Relaxed point defects in Mg3ZnSe4 (P-43m)

Each is one defect in a periodic cell, named by the atoms that it adds and removes. Nearby atoms may have rearranged, and its site needn't be the most stable one. Unless it was free, the lattice is the bulk crystal's, which may come from another functional.

One interstitial Cu atom (CuMg24Se32Zn8), relaxed in r2SCAN+rVV10 with the lattice free:
65
Lattice="11.7479 0 0 0 11.7479 0 11.7479 11.7479 11.7479" pbc="T T T"
Mg 8.822 2.946 0.012
Mg 2.948 8.82 0.012
Mg 8.822 8.82 0.002
Se 7.323 1.432 1.43
Se 10.322 4.46 1.43
Se 1.435 7.321 1.43
Se 7.317 7.314 1.447
Se 4.462 10.319 1.43
Se 10.328 10.326 1.447
Se 1.468 1.466 1.463
Se 4.429 4.426 1.463
Cu 2.948 2.946 2.943
Mg 5.951 2.946 2.943
Mg 11.693 2.946 2.943
Mg 2.948 5.949 2.943
Mg 8.822 5.878 2.943
Mg 5.88 8.82 2.943
Mg 11.765 8.82 2.943
Mg 2.948 11.691 2.943
Mg 8.822 11.762 2.943
Se 13.216 4.426 4.423
Se 10.328 7.314 4.44
Se 7.317 10.326 4.44
Se 4.429 13.214 4.423
Se 7.323 4.46 4.457
Se 4.462 7.321 4.457
Se 13.183 10.319 4.457
Se 10.322 13.18 4.457
Zn 5.893 5.891 5.888
Zn 11.715 5.927 5.924
Mg 8.822 8.82 5.885
Mg 14.696 8.82 5.875
Zn 5.929 11.713 5.924
Zn 11.751 11.749 5.888
Mg 8.822 14.694 5.875
Mg 14.696 14.694 5.946
Se 7.319 7.317 7.314
Se 13.2 7.314 7.312
Se 10.325 10.323 7.314
Se 16.193 10.326 7.312
Se 7.317 13.197 7.312
Se 13.183 13.18 7.318
Se 10.328 16.191 7.312
Se 16.21 16.208 7.318
Mg 11.755 8.82 8.817
Mg 17.638 8.82 8.817
Mg 8.822 11.752 8.817
Mg 14.696 11.762 8.817
Mg 11.765 14.694 8.817
Mg 17.628 14.694 8.817
Mg 8.822 17.635 8.817
Mg 14.696 17.625 8.817
Se 13.2 10.326 10.323
Se 19.067 10.323 10.32
Se 10.328 13.197 10.323
Se 16.21 13.18 10.316
Se 13.183 16.208 10.316
Se 19.065 16.191 10.323
Se 10.325 19.065 10.32
Se 16.193 19.062 10.323
Zn 11.715 11.713 11.71
Zn 17.641 11.749 11.746
Mg 14.696 14.694 11.688
Zn 11.751 17.639 11.746
Zn 17.677 17.675 11.71

Li in place of one Mg atom (LiMg17Se24Zn6, charge +1), relaxed in r2SCAN+rVV10:
48
Lattice="-5.8575 -5.8575 5.8575 -5.8575 5.8575 5.8575 -5.8575 0 -11.715" pbc="T T T"
Se -7.337 -1.456 -10.219
Se -7.377 1.409 -7.234
Zn -5.79 0.111 -5.948
Mg -8.743 -2.687 -5.81
Mg -8.871 2.854 -5.823
Se -7.037 -1.388 -4.492
Se -10.348 1.372 -4.375
Se -10.005 -3.783 -3.793
Mg -8.664 -0.057 -3.106
Mg -2.965 0.041 -3.003
Li -12.203 -2.932 -2.919
Mg -11.696 2.923 -2.889
Mg -5.867 2.923 -2.948
Se -9.992 -2.064 -2.075
Se -7.316 1.383 -1.486
Se -10.261 4.457 -1.46
Se -4.364 -1.388 -1.415
Se -13.256 1.499 -1.384
Mg -8.616 -3.048 -0.08
Mg -8.76 2.939 -0.065
Zn -5.861 -0.001 -0.034
Zn -12.106 0.361 0.357
Se -10.256 -4.335 1.359
Se -13.243 -1.42 1.446
Se -7.303 -1.425 1.372
Se -10.229 1.394 1.381
Se -4.455 1.403 1.416
Se -7.298 4.412 1.428
Mg -5.876 -2.914 2.903
Mg -8.781 -0.057 2.946
Mg -5.882 2.884 2.901
Mg -11.587 2.95 2.941
Mg -2.996 0.023 2.983
Mg -14.541 0.064 3.096
Se -7.323 -4.41 4.409
Se -10.275 -1.496 4.414
Se -4.512 -1.418 4.449
Se -7.323 1.435 4.42
Se -4.46 4.404 4.448
Se -12.885 1.366 4.461
Zn -6.275 5.499 5.531
Mg -8.802 -2.931 5.907
Zn -11.608 -0.102 5.923
Zn -5.953 -0.009 5.88
Mg -8.826 2.885 5.882
Se -7.368 -1.388 7.28
Se -10.299 1.418 7.336
Mg -8.816 -0.012 8.795

Li in place of one Mg atom (LiMg17Se24Zn6, charge +3), relaxed in r2SCAN+rVV10:
48
Lattice="-5.8575 -5.8575 5.8575 -5.8575 5.8575 5.8575 -5.8575 0 -11.715" pbc="T T T"
Se -7.303 -1.388 -10.19
Se -7.317 1.431 -7.2
Se -10.309 4.451 -7.242
Mg -8.677 -2.694 -5.93
Zn -5.792 0.093 -5.862
Mg -8.852 2.922 -5.819
Se -13.13 -1.398 -4.351
Se -7.09 -1.406 -4.439
Se -10.359 1.404 -4.417
Se -9.927 -4.008 -4.029
Li -12.343 -3.547 -3.474
Mg -8.768 -0.054 -3.119
Mg -2.921 0.09 -2.951
Mg -14.652 0.008 -2.871
Mg -5.902 2.911 -2.886
Mg -11.658 2.967 -2.893
Se -10.132 -2.342 -2.35
Se -7.387 1.347 -1.476
Se -4.342 -1.315 -1.363
Se -13.157 1.482 -1.404
Se -10.264 4.459 -1.372
Mg -8.701 -3.063 -0.057
Zn -5.893 0.022 -0.016
Mg -8.735 2.944 0.002
Zn -12.081 0.4 0.419
Se -10.287 -4.337 1.416
Se -7.337 -1.432 1.351
Se -10.21 1.421 1.445
Se -4.473 1.458 1.434
Se -13.2 -1.421 1.457
Se -7.28 4.46 1.455
Mg -5.86 -2.882 2.886
Mg -8.768 -0.047 2.969
Mg -3.027 0.039 2.964
Mg -5.886 2.927 2.951
Mg -11.525 3.005 2.986
Mg -14.505 -0.03 3.138
Se -10.319 -1.432 4.439
Se -12.914 1.43 4.444
Se -7.332 1.456 4.45
Se -7.293 -4.329 4.456
Se -4.51 -1.379 4.465
Zn -6.243 5.566 5.557
Mg -8.845 -2.88 5.896
Zn -5.971 0.018 5.87
Mg -8.798 2.94 5.914
Zn -11.643 -0.018 5.96
Se -10.26 1.438 7.345

Li in place of one Mg atom (LiMg17Se24Zn6, charge +2, atomic moments summing to 0.6 μB), relaxed in r2SCAN+rVV10:
48
Lattice="-5.8575 -5.8575 5.8575 -5.8575 5.8575 5.8575 -5.8575 0 -11.715" pbc="T T T"
Se -7.333 -1.45 -10.218
Se -7.395 1.367 -7.159
Zn -5.765 0.091 -5.892
Mg -8.763 -2.704 -5.815
Mg -8.888 2.891 -5.793
Se -7.068 -1.405 -4.46
Se -10.377 1.376 -4.379
Se -10.05 -3.846 -3.841
Mg -8.698 -0.036 -3.102
Li -12.301 -3.04 -2.998
Mg -2.94 0.054 -2.997
Mg -11.711 2.93 -2.875
Mg -5.866 2.928 -2.928
Se -10.037 -2.122 -2.146
Se -7.324 1.378 -1.487
Se -4.359 -1.365 -1.421
Se -13.254 1.503 -1.372
Se -10.274 4.446 -1.426
Mg -8.635 -3.046 -0.084
Zn -5.863 -0.001 -0.04
Mg -8.752 2.93 -0.048
Zn -12.116 0.363 0.374
Se -10.255 -4.329 1.376
Se -7.306 -1.428 1.356
Se -10.226 1.381 1.38
Se -4.453 1.412 1.416
Se -7.295 4.421 1.423
Se -13.242 -1.42 1.468
Mg -5.87 -2.902 2.888
Mg -8.772 -0.057 2.936
Mg -11.555 2.94 2.944
Mg -5.878 2.902 2.893
Mg -3.002 0.013 2.964
Mg -14.56 0.046 3.105
Se -7.295 -4.396 4.416
Se -10.263 -1.478 4.428
Se -12.899 1.376 4.445
Se -7.334 1.461 4.398
Se -4.459 4.408 4.449
Se -4.521 -1.403 4.459
Zn -6.263 5.507 5.541
Zn -5.962 0.037 5.834
Mg -8.796 -2.95 5.893
Zn -11.627 -0.095 5.917
Mg -8.826 2.9 5.876
Se -7.371 -1.331 7.276
Se -10.304 1.424 7.312
Mg -8.841 0.027 8.828

Li in place of one Mg atom (LiMg35Se48Zn12, charge -1), relaxed in r2SCAN+rVV10:
96
Lattice="5.8575 11.715 5.8575 5.8575 5.8575 -11.715 -5.8575 11.715 -5.8575" pbc="T T T"
Se 1.398 19.022 -16.125
Mg 2.886 17.6 -14.67
Mg 2.928 11.72 -14.636
Mg 0 14.658 -14.644
Se 1.425 16.147 -13.138
Se 4.415 19.001 -13.144
Mg 2.968 8.814 -11.684
Zn 0.012 11.717 -11.713
Zn 5.821 11.683 -11.685
Mg 2.925 14.642 -11.722
Zn -0.039 17.605 -11.748
Zn 5.844 17.579 -11.721
Mg 2.887 20.53 -11.748
Zn 5.846 23.435 -11.714
Se 4.459 10.268 -10.267
Se 1.433 13.142 -10.279
Se -1.423 16.142 -10.284
Se 4.431 16.141 -10.286
Se 1.429 18.997 -10.291
Se 4.426 21.996 -10.291
Mg 2.97 5.887 -8.762
Mg 0.015 8.789 -8.785
Li 5.857 8.787 -8.79
Mg -2.927 11.717 -8.777
Mg 2.967 11.684 -8.812
Mg 8.745 11.686 -8.761
Mg -0.001 14.641 -8.785
Mg 5.857 14.627 -8.787
Mg 2.927 17.576 -8.793
Mg 8.789 17.577 -8.778
Mg 5.857 20.505 -8.786
Mg 2.932 23.435 -8.795
Se 4.458 7.308 -7.309
Se 1.436 10.29 -7.284
Se 7.252 10.269 -7.308
Se -1.43 13.15 -7.281
Se 4.428 13.142 -7.281
Se 1.429 16.148 -7.283
Se 7.283 16.141 -7.288
Se 4.432 18.999 -7.283
Se 1.43 22.004 -7.289
Se 7.288 21.997 -7.284
Se 4.432 24.858 -7.285
Mg 2.933 2.937 -5.858
Zn 0.012 5.863 -5.855
Mg -2.93 8.797 -5.856
Mg 2.967 8.762 -5.89
Zn 0 11.71 -5.865
Zn 5.892 11.685 -5.889
Mg 2.93 14.638 -5.86
Mg 8.789 14.643 -5.852
Zn -0.01 17.566 -5.855
Mg 2.932 20.505 -5.857
Zn -5.824 11.749 -5.825
Mg -2.97 14.619 -5.83
Zn 5.87 17.576 -5.849
Se 1.434 7.297 -4.431
Se -1.43 10.295 -4.427
Se 4.429 10.294 -4.433
Se 1.421 13.149 -4.426
Se 7.282 13.149 -4.426
Se -1.44 16.148 -4.432
Se 4.427 16.149 -4.428
Se 10.288 16.147 -4.436
Se 1.427 19.002 -4.433
Se 7.296 19.002 -4.428
Se 4.433 22.005 -4.427
Mg 0.002 2.932 -2.916
Mg 2.927 5.854 -2.934
Mg -0.002 8.792 -2.934
Mg 5.859 8.788 -2.947
Mg 2.93 11.714 -2.936
Mg -0.02 14.646 -2.929
Mg 5.864 14.65 -2.928
Mg 2.928 17.577 -2.925
Mg -0.003 20.501 -2.926
Se 1.428 4.438 -1.429
Se -1.424 7.292 -1.433
Se 4.433 7.29 -1.435
Se 1.428 10.294 -1.427
Se 4.428 13.148 -1.428
Se 1.423 16.147 -1.428
Se 7.288 16.152 -1.431
Se -1.434 18.999 -1.436
Se 4.431 19.005 -1.426
Se 1.424 22.001 -1.433
Mg 2.925 8.782 0
Zn 5.862 11.718 -0.001
Mg 2.928 14.649 0.004
Se 1.429 7.285 1.421
Se 4.43 10.291 1.424
Se 1.427 13.142 1.428
Se 7.288 13.146 1.428
Se 4.431 16.15 1.429
Se 1.426 19.003 1.427
Se 4.43 13.143 4.43

One interstitial H atom (HMg18Se24Zn6, charge +1), loosely relaxed in r2SCAN+rVV10:
49
Lattice="-5.8575 -5.8575 5.8575 -5.8575 5.8575 5.8575 -5.8575 0 -11.715" pbc="T T T"
Se -7.301 1.418 -7.302
Mg -8.648 -2.789 -5.936
Zn -5.84 0.03 -5.869
Mg -8.793 2.885 -5.833
H -10.895 -4.942 -5.036
Se -4.438 1.461 -4.458
Se -7.232 -1.377 -4.402
Se -10.293 1.394 -4.437
Se -10.013 -4.138 -4.154
Mg -2.983 0.005 -2.984
Mg -5.835 -2.919 -2.913
Mg -8.771 0.021 -2.917
Mg -11.688 2.881 -2.93
Mg -11.797 -2.787 -2.796
Se -10.261 -1.375 -1.383
Se -4.413 -1.417 -1.421
Se -13.147 1.413 -1.428
Se -7.282 1.447 -1.424
Se -10.307 4.419 -1.431
Mg -8.767 -2.908 0.013
Zn -11.703 0.028 0.037
Zn -5.877 -0.012 -0.023
Mg -8.796 2.921 0.007
Se -13.152 -1.435 1.406
Se -7.277 -1.417 1.44
Se -10.286 1.439 1.448
Se -4.437 1.406 1.395
Se -7.299 4.426 1.434
Mg -11.718 -2.927 2.922
Mg -5.843 -2.929 2.899
Mg -8.787 0.002 2.932
Mg -2.965 0.018 2.915
Mg -5.875 2.874 2.873
Mg -14.529 -0.088 3.046
Se -7.317 -4.423 4.397
Se -10.29 -1.43 4.419
Se -4.439 -1.433 4.419
Se -7.286 1.43 4.434
Se -4.417 4.376 4.389
Se -13.11 1.448 4.463
Zn -6.283 5.417 5.435
Zn -5.869 -0.006 5.845
Mg -8.822 -2.927 5.864
Zn -11.718 -0.036 5.861
Mg -8.839 2.875 5.851
Se -7.3 -1.432 7.27
Se -10.31 1.398 7.29
Se -7.322 4.377 7.307
Mg -8.789 0.015 8.764

One interstitial H atom (HMg36Se48Zn12, charge -1), relaxed in r2SCAN+rVV10:
97
Lattice="5.8575 11.715 5.8575 5.8575 5.8575 -11.715 -5.8575 11.715 -5.8575" pbc="T T T"
Se 1.228 18.989 -16.175
Mg 0.079 14.701 -14.65
Se 1.569 16.259 -13.284
Se 4.457 18.988 -12.949
Mg 2.948 14.698 -11.809
Zn 0.084 17.55 -11.799
Mg 2.932 8.796 -11.724
Zn 0.025 11.751 -11.727
Mg -2.909 14.661 -11.713
Zn 5.906 17.548 -11.657
Mg 2.934 20.531 -11.681
Se 4.428 10.319 -10.319
Se 1.465 13.195 -10.334
Se 4.442 16.118 -10.282
Se -1.384 16.171 -10.331
Se 1.427 19.009 -10.297
Se 4.444 22.041 -10.276
Mg 2.931 5.858 -8.786
Mg 5.807 8.806 -8.789
Mg -2.921 11.731 -8.784
Mg 2.926 11.732 -8.823
Mg 5.861 14.625 -8.794
Mg 0.018 14.665 -8.817
Mg 2.955 17.587 -8.822
Mg 5.876 20.516 -8.805
Mg 2.958 23.474 -8.78
Se 4.425 7.279 -7.277
Se 1.463 10.256 -7.326
Se 7.306 10.288 -7.315
Se -1.372 13.13 -7.339
Se 4.433 13.135 -7.298
Se 7.287 16.135 -7.295
Se 1.453 16.171 -7.309
Se 4.451 19.012 -7.305
Se 1.45 22.03 -7.297
Se 7.294 22.021 -7.296
Se 4.469 24.91 -7.299
Zn 0.038 11.702 -5.891
Zn 5.86 11.699 -5.882
Mg 8.775 14.625 -5.859
Mg 2.939 14.656 -5.871
Zn 11.631 17.546 -5.888
Zn 5.864 17.574 -5.866
Zn 0.061 17.67 -5.919
Mg 2.973 20.538 -5.874
Mg 2.924 8.76 -5.848
Mg -2.693 14.432 -5.547
Se -1.384 10.253 -4.477
Se 1.474 13.126 -4.471
Se -1.38 16.365 -4.476
Se 1.442 7.247 -4.412
Se 4.43 10.29 -4.45
Se 7.27 13.131 -4.435
Se 10.255 16.113 -4.427
Se 4.433 16.158 -4.436
Se 1.49 19.047 -4.445
Se 7.289 19.002 -4.438
Se 4.459 22.032 -4.438
H -1.68 13.408 -4.181
Mg -2.701 12.04 -3.162
Mg -0.318 14.432 -3.162
Mg -2.91 5.865 -2.952
Mg 5.877 8.816 -2.958
Mg 0.051 2.959 -2.883
Mg 2.938 5.792 -2.897
Mg 0.011 8.782 -2.942
Mg 2.937 11.728 -2.938
Mg 5.852 14.649 -2.935
Mg 2.866 17.516 -2.915
Mg 0.021 20.497 -2.94
Mg 5.845 20.486 -2.932
Se 4.443 7.324 -1.487
Se 1.315 16.03 -1.548
Se -1.39 7.261 -1.443
Se 1.443 10.29 -1.436
Se 4.432 13.153 -1.427
Se 7.282 16.146 -1.43
Se -1.413 19.019 -1.421
Se 4.407 18.971 -1.446
Se 1.425 22.012 -1.435
Se 1.565 4.311 -1.336
Zn 0.079 5.8 -0.057
Mg 2.883 14.677 -0.053
Zn 0.041 17.523 -0.065
Mg 2.947 8.779 -0.021
Zn 5.871 11.734 -0.004
Zn 5.845 17.57 0.008
Mg 2.93 20.502 -0.009
Se 1.426 7.299 1.402
Se 4.448 10.281 1.412
Se 1.468 13.152 1.444
Se 7.296 13.16 1.424
Se 4.432 16.119 1.423
Se 1.43 18.984 1.399
Mg 2.941 5.908 2.915
Mg 2.941 11.702 2.916
Se 4.406 13.153 4.394

One interstitial H atom (HMg36Se48Zn12, atomic moments summing to 0.6 μB), relaxed in r2SCAN+rVV10:
97
Lattice="5.8575 11.715 5.8575 5.8575 5.8575 -11.715 -5.8575 11.715 -5.8575" pbc="T T T"
Se 1.37 18.994 -16.175
Mg 0.036 14.654 -14.666
Se 1.471 16.17 -13.188
Se 4.456 18.993 -13.089
Mg 2.953 14.656 -11.755
Zn 0.02 11.726 -11.729
Mg -2.91 14.645 -11.729
Zn 0.032 17.569 -11.743
Mg 2.933 20.515 -11.705
Se 4.434 10.294 -10.307
Se 1.448 13.164 -10.316
Se -1.4 16.146 -10.315
Se 4.451 16.135 -10.297
Se 1.438 19.003 -10.294
Se 4.441 22.01 -10.289
Mg 5.84 8.796 -8.79
Mg -2.913 11.72 -8.8
Mg 2.936 11.723 -8.811
Mg 0.016 14.649 -8.806
Mg 5.87 14.634 -8.794
Mg 2.955 17.578 -8.809
Mg 0.015 20.515 -8.806
Mg 5.872 20.504 -8.797
Mg 2.95 23.445 -8.791
Se 4.436 7.279 -7.293
Se 1.451 10.277 -7.309
Se 7.303 10.28 -7.307
Se -1.4 13.137 -7.308
Se 4.438 13.137 -7.297
Se 1.458 16.148 -7.312
Se 7.296 16.142 -7.299
Se 4.445 19.004 -7.299
Se 1.446 22.01 -7.3
Se 7.298 22.007 -7.3
Se 4.461 24.875 -7.301
Zn 0.012 5.857 -5.869
Mg -2.913 8.786 -5.871
Mg 2.937 8.776 -5.863
Zn 0.03 11.709 -5.881
Zn 5.871 11.712 -5.875
Mg 2.945 14.646 -5.868
Mg 8.789 14.634 -5.87
Zn 0.052 17.608 -5.912
Zn 5.871 17.574 -5.871
Mg 2.955 20.516 -5.872
Mg 8.794 20.501 -5.872
Mg -2.875 14.607 -5.817
Se -1.403 10.286 -4.455
Se -1.399 16.222 -4.46
Se 1.441 7.272 -4.431
Se 4.439 10.29 -4.45
Se 1.45 13.135 -4.449
Se 7.292 13.136 -4.441
Se 4.446 16.147 -4.443
Se 10.289 16.133 -4.447
Se 1.457 19.011 -4.45
Se 7.299 18.998 -4.443
Se 4.453 22.013 -4.441
H -1.91 13.67 -3.958
Mg -2.874 11.782 -2.988
Mg -0.045 14.607 -2.983
Mg 0.016 20.499 -2.95
Mg 0.022 2.931 -2.936
Mg 2.95 5.838 -2.938
Mg -2.911 5.856 -2.946
Mg 0.012 8.785 -2.945
Mg 2.946 11.717 -2.94
Mg 5.868 14.642 -2.941
Mg 2.928 17.555 -2.939
Mg 8.796 17.568 -2.942
Mg 5.866 20.493 -2.942
Se 4.447 7.296 -1.457
Se 1.413 16.121 -1.461
Se 1.466 4.406 -1.424
Se -1.402 7.274 -1.447
Se 1.448 10.282 -1.444
Se 4.443 13.143 -1.437
Se 7.296 16.142 -1.439
Se -1.411 19.007 -1.439
Se 4.433 18.99 -1.442
Se 1.442 21.999 -1.448
Zn 0.026 5.843 -0.018
Mg 2.949 8.784 -0.015
Zn 0.045 11.689 0.013
Zn 5.875 11.72 -0.012
Mg 2.933 14.648 -0.022
Zn 0.013 17.561 -0.02
Se 1.439 7.291 1.409
Se 4.446 10.288 1.412
Se 1.447 13.144 1.422
Se 7.303 13.147 1.414
Se 4.444 16.14 1.413
Se 1.446 18.991 1.403
Mg 2.932 5.88 2.924
Mg 2.941 11.708 2.913
Se 4.433 13.142 4.408
Zn 5.838 11.685 5.815
